Relaxed structures: amorphous La52Ta31Mg9Hf8 oxide

A learned potential made each cell by melting and quenching, and DFT then relaxed it at 0 K.

A cell of the glass, with its volume free (Hf3La19Mg3O65Ta11), relaxed in r2SCAN+rVV10:
101
Lattice="11.317 0 0 0 11.317 0 0 0 11.317" pbc="T T T"
O 7.348 10.678 0.132
La 5.456 0.835 0.575
Mg 7.733 4.235 0.638
O 1.387 9.379 0.692
La 0.981 7.002 0.77
Mg 3.208 9.908 0.815
O 3.224 6.575 0.885
La 8.449 8.515 0.885
Ta 1.56 1.526 1.117
La 9.161 1.057 1.295
O 0.249 0.142 1.405
La 3.699 4.26 1.439
O 7.094 2.5 1.467
O 11.05 2.606 1.455
O 3.079 0.387 1.638
O 8.428 5.804 1.84
O 5.521 6.106 1.937
O 10.393 7.725 1.996
O 4.429 9.027 1.968
O 0.269 5.122 2.222
O 9.116 10.254 2.221
O 2.165 2.72 2.527
Hf 3.736 7.309 2.834
O 5.981 0.567 2.994
O 1.823 7.861 2.996
O 7.222 8.073 2.983
O 4.834 3.11 3.116
Hf 10.065 6.081 3.125
La 11.308 9.706 3.084
Ta 6.896 6.197 3.233
Ta 6.56 2.44 3.435
Hf 0.502 3.447 3.502
O 3.264 5.415 3.536
O 7.401 4.219 3.558
O 8.376 1.477 3.842
La 3.938 10.701 3.915
La 7.525 10.256 4.11
O 11.123 1.661 4.256
O 10.461 4.581 4.524
O 8.521 6.379 4.577
O 10.809 7.52 4.575
O 3.994 8.252 4.599
O 1.635 10.25 4.664
O 5.897 6.041 4.828
O 9.791 10.566 4.928
O 1.57 3.58 5.204
La 3.871 3.99 5.247
Ta 9.618 1.196 5.377
O 6.228 2.675 5.365
O 5.63 10.295 5.424
O 3.582 1.196 5.534
La 1.835 7.871 5.48
Ta 9.448 7.509 5.941
La 7.734 4.458 6.021
O 7.959 8.645 6.087
La 1.676 0.316 6.425
O 8.026 0.506 6.44
O 9.451 2.842 6.429
La 5.37 8.001 6.458
O 3.523 6.348 6.611
La 0.081 4.273 6.827
O 2.967 9.46 6.934
Mg 9.291 10.233 6.935
O 10.645 0.592 7.044
La 5.577 0.875 6.961
O 10.522 8.669 7.042
O 9.47 6.079 7.172
O 0.983 6.476 7.28
O 6.254 5.744 7.656
O 2.186 4.241 7.924
O 4.822 3.095 7.978
O 5.493 9.852 8.208
O 3.38 0.389 8.314
O 7.502 3.429 8.331
Ta 2.719 6.055 8.338
La 9.017 1.612 8.717
O 8.505 10.275 8.718
O 3.826 7.821 8.843
Ta 3.44 9.818 8.77
Ta 5.958 4.38 8.867
La 10.83 7.343 8.955
O 11.083 3.129 9.148
O 1.478 9.83 9.258
O 6.513 0.775 9.411
La 2.916 2.543 9.356
O 4.087 5.215 9.508
Ta 6.899 10.189 9.584
O 1.584 6.712 9.755
O 6.965 8.327 10.266
O 10.242 0.379 10.476
O 4.312 10.031 10.544
O 6.467 4.973 10.642
O 1.69 0.753 10.654
O 10.49 8.911 10.679
Ta 0.366 10.451 10.74
O 10.644 5.524 10.76
La 5.05 7.114 10.814
Ta 10.931 3.708 10.931
O 9.122 3.095 11.038
O 4.292 2.6 11.158
O 1.577 3.323 11.292

A cell of the glass, with its volume free (Hf3La19Mg3O65Ta11), relaxed in r2SCAN+rVV10:
101
Lattice="11.2991 0 0 0 11.2991 0 0 0 11.2991" pbc="T T T"
O 2.053 7.894 0.118
O 5.353 8.808 0.136
La 4.433 1.059 0.31
O 0.367 1.296 0.297
Ta 6.939 4.609 0.396
O 3.075 10.389 0.593
O 5.114 4.757 0.906
Ta 1.178 3.121 0.99
Ta 6.993 10.012 0.977
La 9.411 1.82 1.072
O 1.935 4.958 1.086
O 8.74 10.835 1.36
La 0.926 10.58 1.494
Ta 0.998 6.882 1.579
La 8.938 7.187 1.61
O 2.504 2.023 1.824
O 5.545 11 1.795
O 8.042 4.751 1.962
O 11.281 8.401 2.279
La 4.413 8.722 2.314
O 11.174 3.069 2.376
O 10.999 5.83 2.534
O 7.223 8.952 2.625
O 2.456 7.08 2.756
O 10.645 0.502 2.886
O 4.986 2.651 2.997
La 3.918 5.036 2.96
O 5.369 6.761 2.975
Mg 9.745 4.367 3.091
O 8.928 2.489 3.336
O 2.384 9.97 3.355
O 8.93 7.134 3.941
La 9.157 9.959 3.907
La 3.38 1.36 4.014
Ta 10.604 1.8 4.335
O 4.775 10.215 4.26
La 6.808 2.645 4.371
O 7.607 0.257 4.651
O 1.144 2.08 4.656
O 5.288 4.752 4.808
O 10.606 4.033 4.871
La 6.689 6.835 4.906
La 11.201 6.812 4.88
Ta 2.921 9.44 5.066
O 7.915 4.71 5.305
O 10.6 0.176 5.355
O 5.31 1.172 5.539
O 4.132 8.076 5.456
Ta 6.09 10.729 5.486
O 2.025 5.738 5.588
O 7.429 9.152 5.779
O 3.472 2.985 5.882
O 1.467 8.582 5.918
O 10.126 8.73 5.869
O 9.396 2.282 6.098
O 2.739 11.021 6.057
La 1.312 3.773 6.426
Ta 9.26 4.21 6.451
Ta 4.68 4.441 6.582
O 10.449 5.622 6.877
O 5.291 6.18 7.086
La 0.448 10.455 7.097
O 5.953 3.276 7.187
Ta 8.729 8.701 7.203
O 5.404 10.48 7.202
La 2.918 7.076 7.39
O 8.114 6.952 7.48
La 3.922 1.115 7.726
Mg 9.01 1.152 7.653
O 9.45 10.545 7.66
O 3.244 4.627 7.927
O 1.512 1.086 8.199
O 8.471 3.891 8.208
O 7.183 1.138 8.279
O 11.223 3.496 8.28
O 7.463 9.248 8.631
O 10.331 8.291 8.735
O 1.995 9.019 8.89
Mg 6.283 10.799 8.945
Hf 6.759 2.903 9.048
O 1.144 6.388 9.058
La 6.544 7.182 9.355
O 9.924 1.207 9.461
La 10.231 5.276 9.454
O 4.162 7.315 9.497
Hf 0.417 2.073 9.574
O 4.881 2.363 9.632
O 4.338 10.834 9.565
O 6.056 4.804 9.808
Ta 0.588 8.06 9.884
La 9.229 10.297 10.056
La 3.585 4.819 10.234
Hf 3.597 9.154 10.355
O 2.173 2.917 10.516
O 0.037 9.705 10.805
O 6.919 11.228 10.762
O 8.061 5.941 10.902
O 10.91 3.626 11.023
O 7.469 2.9 11.092
O 10.958 6.884 11.26
O 7.986 8.616 11.265

A cell of the glass, with its volume free (Hf3La19Mg4O66Ta11), relaxed in r2SCAN+rVV10:
103
Lattice="11.5201 0 0 0 11.5201 0 0 0 11.5201" pbc="T T T"
Ta 11.171 7.612 0.017
La 2.423 10.026 0.152
Ta 4.383 1.575 0.279
La 2.006 4.52 0.39
O 4.534 9.268 0.608
Hf 9.757 4.401 0.883
O 0.737 0.165 1.01
O 0.155 2.9 1.036
La 5.033 7.025 1.036
Mg 6.422 3.85 1.17
O 4.11 3.34 1.311
O 8.018 5.24 1.392
La 9.719 11.307 1.393
O 9.21 2.536 1.484
O 8.751 9.234 1.694
O 4.732 0.556 1.758
O 0.189 7.766 1.781
La 6.497 10.032 1.812
O 5.533 5.219 2.368
O 2.551 10.149 2.608
O 7.713 0.338 2.672
O 10.512 4.784 2.752
O 2.747 5.321 2.762
Mg 0.93 11.258 2.885
Hf 10.706 2.734 3.004
O 6.562 2.924 3.087
Ta 4.105 4.117 3.144
O 10.756 0.787 3.232
O 6.618 7.688 3.255
La 9.832 8.158 3.475
O 11.38 9.782 3.597
La 1.878 8.312 3.786
O 3.278 2.53 3.884
La 3.998 0.15 3.984
Ta 7.68 1.609 4.044
La 7.24 5.16 4.017
O 5.547 10.016 4.034
O 9.038 3.024 4.295
O 1.582 0.559 4.495
O 0.525 3.087 4.537
O 4.905 4.53 4.822
O 8.975 6.533 4.812
O 3.999 7.801 4.944
Ta 5.86 8.291 4.864
O 8.818 0.409 5.204
O 0.414 7.07 5.183
O 6.326 1.269 5.324
La 10.724 4.951 5.435
Ta 1.992 2.182 5.46
La 11.041 11.25 5.616
O 6.251 6.628 5.887
O 1.528 9.517 5.926
O 3.508 0.986 6.113
O 10.203 8.989 6.052
O 7.052 9.103 6.137
La 3.949 5.88 6.426
O 2.825 3.681 6.53
Ta 0.371 8.181 6.809
O 1.091 1.621 7.045
O 9.128 4.966 7.047
La 8.493 7.341 6.998
La 7.696 11.21 7.045
La 5.178 2.107 7.334
O 0.375 4.261 7.413
O 2.015 7.238 7.546
O 9.99 0.263 7.921
O 5.445 4.415 7.939
O 10.742 7.09 7.921
O 5.136 11.065 7.972
La 2.714 11.171 8.025
O 0.289 9.714 8.206
Ta 1.845 3.404 8.333
O 7.181 1.54 8.368
O 3.185 2.083 8.708
O 4.725 7.029 8.734
La 10.291 4.978 8.953
O 7.61 6.249 9.056
O 8.898 9.68 9.07
O 2.548 4.968 9.183
Ta 5.891 5.642 9.222
Ta 10.557 10.635 9.28
Hf 2.723 7.239 9.432
O 3.269 9.186 9.499
O 0.59 3.023 9.83
O 1.111 0.024 9.897
La 5.567 9.817 9.87
La 8.073 1.735 10.358
O 1.113 7.932 10.433
O 4.11 0.094 10.642
O 8.893 4.018 10.576
O 10.301 0.74 10.659
O 5.937 5.175 11.033
O 9.413 7.184 11.002
Mg 8.514 9.024 11.043
Ta 0.638 1.473 11.116
O 10.624 9.545 11.114
Mg 7.779 6.229 11.192
O 6.759 7.966 11.244
O 6.045 2.348 11.342
O 3.185 6.503 11.322
O 7.489 10.898 11.257
O 2.478 2.036 11.453
O 11.37 5.588 11.453

A cell of the glass, with its volume free (Hf3La18Mg3O66Ta12), relaxed in r2SCAN+rVV10:
102
Lattice="11.5531 0 0 0 11.5531 0 0 0 11.5531" pbc="T T T"
O 0.432 7.452 0.194
O 4.41 9.645 0.171
O 1.72 9.832 0.623
O 6.358 2.277 0.883
La 5.326 7.575 0.863
O 7.401 4.898 1.038
O 9.638 8.627 1.03
Ta 11.213 9.594 1.092
Ta 7.931 1.338 1.232
O 9.445 2.39 1.197
O 2.274 4.967 1.171
O 6.982 9.01 1.351
O 1.575 1.124 1.579
Ta 5.679 4.166 1.613
Ta 2.131 3.085 1.703
O 10.677 11.236 1.74
O 4.111 3.005 1.871
La 9.702 4.825 2.038
Mg 11.096 1.574 2.104
O 0.242 3.458 2.098
La 1.551 6.779 2.38
Mg 8.385 8.28 2.499
O 5.098 5.716 2.564
O 3.489 8.174 2.68
O 0.398 8.989 2.782
La 2.689 10.596 2.806
O 7.932 0.594 2.934
O 4.655 11.514 3.247
O 6.449 3.456 3.297
O 8.678 6.572 3.321
O 2.315 2.979 3.702
O 11.506 5.905 3.664
O 6.135 7.989 3.697
O 10.752 1.517 4.041
O 8.931 9.39 4.036
La 6.676 10.376 3.972
La 4.632 2.114 4.092
O 9.358 3.97 4.146
Ta 4.392 7.762 4.333
La 6.98 5.481 4.447
La 10.757 10.775 4.481
La 0.21 3.696 4.589
O 2.81 6.597 4.94
O 1.528 10.898 4.876
La 8.619 2.105 5.124
La 10.074 7.191 5.137
O 4.078 9.347 5.171
O 6.472 0.989 5.31
O 5.223 6.58 5.77
O 4.22 3.89 5.989
O 7.478 3.902 6.179
O 4.038 1.11 6.331
O 8.13 6.528 6.437
O 6.636 10.164 6.421
Ta 3.54 5.597 6.454
O 10.196 0.578 6.597
O 10.478 5.309 6.562
O 10.592 8.956 6.693
O 0.768 2.626 6.787
La 2.55 10.391 6.837
Ta 5.797 0.177 6.937
O 1.954 4.725 7.034
Hf 2.894 2.642 7.158
Ta 8.664 4.821 7.361
O 9.579 3.062 7.599
Ta 0.09 1.048 7.694
Mg 0.057 4.356 7.845
La 6.305 7.338 8.042
O 0.486 10.714 8.034
O 4.511 10.686 7.968
O 2.085 0.987 8.109
O 4.031 6.372 8.097
O 6.642 1.119 8.312
O 7.069 5.242 8.544
Ta 10.63 9.388 8.517
O 3.698 3.276 8.775
O 9.267 10.583 8.912
O 9.483 5.296 9.134
O 0.647 8.003 9.124
La 8.822 1.447 9.275
O 11.24 1.501 9.448
O 9.595 7.969 9.359
O 6.128 9.403 9.523
O 2.689 9.872 9.544
O 0.594 5.116 9.571
Ta 4.536 10.315 10.013
La 5.482 2.534 10.116
Hf 10.838 6.502 10.128
O 7.729 3.199 10.246
La 2.8 4.976 10.31
O 4.27 0.552 10.463
Hf 7.86 5.247 10.545
O 6.89 7.04 10.54
O 11.367 9.914 10.646
La 1.719 0.665 10.725
Ta 1.707 8.572 10.661
La 8.1 9.3 10.849
O 3.065 7.335 10.965
O 8.021 0.187 11.319
O 2.329 2.778 11.268
O 5.099 4.598 11.303
O 9.576 5.897 11.531

A cell of the glass, with its volume free (Hf3La19Mg3O65Ta11), relaxed in r2SCAN+rVV10:
101
Lattice="11.367 0 0 0 11.367 0 0 0 11.367" pbc="T T T"
Ta 3.187 3.267 0.086
O 3.469 7.337 0.129
O 8.43 10.873 0.148
O 10.991 1.359 0.198
La 6.609 3.136 0.216
O 2.75 10.121 0.242
Ta 1.235 11.308 0.284
O 5.783 9.226 0.385
O 4.514 4.446 0.835
O 10.918 10.293 0.792
Ta 9.684 5.048 0.978
O 7.824 5.19 1.005
O 1.745 3.873 1.177
La 1.608 6.414 1.167
O 8.475 2.082 1.344
O 8.434 8.339 1.264
Ta 9.585 0.578 1.404
O 3.976 1.837 1.369
Ta 7.279 9.83 1.46
O 5.958 0.148 1.583
O 10.415 6.57 1.675
Mg 10.495 8.543 1.785
O 1.577 0.472 2.026
O 1.171 8.513 2.17
O 10.192 3.879 2.289
O 5.74 6.765 2.251
La 4.053 8.597 2.332
O 6.159 2.868 2.746
O 8.461 10.916 2.686
Ta 5.131 1.331 2.892
La 0.832 2.624 2.963
O 10.45 1.018 3.082
O 2.991 6.608 3.099
O 6.621 9.133 3.16
La 4.737 4.951 3.277
La 7.856 7.034 3.379
La 8.416 2.792 3.787
O 10.113 8.519 3.753
La 1.015 10.134 3.761
O 3.284 9.968 3.983
O 3.699 1.596 4.124
O 2.402 4.131 4.103
O 5.981 0.34 4.257
O 7.251 4.935 4.255
O 10.465 3.442 5.01
La 7.839 10.397 4.998
O 1.387 1.771 5.134
La 2.066 6.315 5.366
O 0.975 8.391 5.431
Ta 2.916 2.951 5.542
O 10.888 6.204 5.497
O 4.674 6.343 5.515
O 8.527 1.262 5.572
O 4.742 3.623 5.56
Ta 10.438 8.251 5.646
O 8.406 7.981 5.657
La 4.197 11.12 5.751
O 10.244 10.163 5.872
Mg 6.365 4.841 5.993
La 10.806 1.114 6.286
Ta 10.257 4.62 6.481
O 5.229 9.019 6.518
O 2.366 4.267 6.767
O 1.735 10.894 6.821
O 8.6 5.388 6.868
O 6.406 11.167 6.883
O 3.439 1.681 7.248
Ta 4.835 7.325 7.153
O 9.703 3.05 7.527
O 6.604 3.562 7.531
O 6.401 6.281 7.568
O 3.019 7.099 7.604
Mg 8.23 7.442 7.566
O 10.33 7.87 7.736
La 7.648 1.504 7.902
O 11.351 5.046 8.029
O 0.898 1.818 8.133
Ta 2.151 0.426 8.333
La 4.233 3.823 8.336
Hf 6.042 9.946 8.436
O 7.838 9.145 8.503
O 9.719 0.565 8.623
Hf 7.648 4.786 8.762
O 3.82 10.688 8.765
O 5.071 8.14 9.046
Hf 10.724 6.501 9.214
O 8.718 6.433 9.431
O 6.457 0.129 9.577
La 10.826 2.752 9.621
La 9.779 10.013 9.613
O 1.023 10.658 9.592
La 2.654 8.535 9.664
O 8.322 3.281 9.9
O 6.054 4.923 9.908
O 2.658 4.27 9.971
O 4.699 2.48 10.224
O 0.558 7.563 10.345
O 2.252 1.388 10.69
O 10.711 4.94 10.752
La 4.601 0.172 11.002
La 5.794 6.813 11.264

A cell of the glass, with its volume free (Hf3La19Mg3O65Ta11), relaxed in r2SCAN+rVV10:
101
Lattice="11.3758 0 0 0 11.3758 0 0 0 11.3758" pbc="T T T"
O 7.601 7.91 0.024
La 0.212 9.384 0.05
La 4.5 3.187 0.284
Hf 7.888 3.543 0.284
Ta 2.558 6.494 0.328
O 6.711 1.845 0.412
Mg 9.347 6.998 0.407
O 5.609 10.335 0.739
O 4.12 7.28 0.817
O 6.793 4.779 1.344
O 2.6 4.878 1.364
O 1.492 7.612 1.481
O 9.771 8.75 1.624
La 10.123 0.958 1.69
La 0.138 4.236 1.709
La 7.479 9.329 1.949
La 3.346 9.564 1.886
O 9.145 3.336 1.958
O 10.053 6.085 2.021
O 0.446 10.466 2.276
O 0.54 2.128 2.535
O 4.32 2.809 2.546
O 8.067 0.199 2.566
O 3.217 0.33 2.862
O 7.142 7.052 2.949
O 5.002 8.683 3.107
La 8.427 5.096 3.318
La 11.119 7.964 3.297
O 0.808 5.333 3.591
La 3.194 4.768 3.7
Ta 4.355 1.431 3.84
La 1.069 0.367 4.085
O 5.884 0.455 4.123
Ta 7.83 1.254 4.149
O 7.211 3.027 4.071
O 2.217 9.306 4.213
O 9.727 1.373 4.266
Ta 5.957 7.592 4.298
O 7.314 9.19 4.4
O 5.248 5.785 4.56
O 4.529 3.109 5.032
O 9.514 7.049 4.979
O 2.568 6.506 5.222
Mg 6.105 4.089 5.267
O 9.984 9.815 5.259
O 3.331 0.933 5.493
O 2.069 3.455 5.466
O 9.631 4.064 5.668
Ta 2.619 8.242 5.729
La 0.353 5.006 5.776
O 4.608 8.433 5.827
Ta 8.579 8.646 5.755
O 7.051 7.111 5.923
O 7.713 0.864 5.995
O 0.745 8.38 6.295
O 0.341 0.335 6.404
La 9.801 1.88 6.637
Ta 3.467 2.577 6.638
La 5.662 10.96 6.889
O 6.618 4.421 7.053
O 7.403 9.466 7.065
Hf 11.091 10.004 7.127
La 8.447 5.686 7.201
O 5.057 1.844 7.474
La 5.074 6.588 7.523
O 9.657 8.26 7.488
O 2.834 7.882 7.703
O 3.959 4.254 7.758
O 1.545 5.294 7.886
O 2.148 2.503 8.011
O 10.396 5.074 8.177
O 3.499 10.626 8.251
O 9.708 11.037 8.3
Mg 6.425 3.027 8.422
La 0.294 7.177 8.605
O 8.248 2.102 8.798
O 10.931 2.204 8.838
O 6.998 6.821 8.771
O 0.915 9.691 8.755
Ta 2.498 4.243 9.09
O 6.347 10.869 9.174
La 8.087 8.993 9.279
Ta 3.126 9.085 9.252
O 4.751 8.22 9.491
La 1.92 0.761 9.621
Ta 9.496 0.928 9.75
Hf 10.531 3.996 9.789
O 6.313 3.962 10.187
O 3.625 5.376 10.213
O 1.928 7.615 10.227
O 10.232 7.91 10.269
O 0.788 4.94 10.449
O 2.42 2.89 10.493
O 4.429 1.073 10.591
O 11.107 0.251 10.765
O 9.084 5.021 10.777
Ta 6.085 0.252 10.881
La 6.076 6.359 10.948
O 2.631 10.077 10.901
O 8.33 11.232 10.867
O 9.707 2.46 11.069
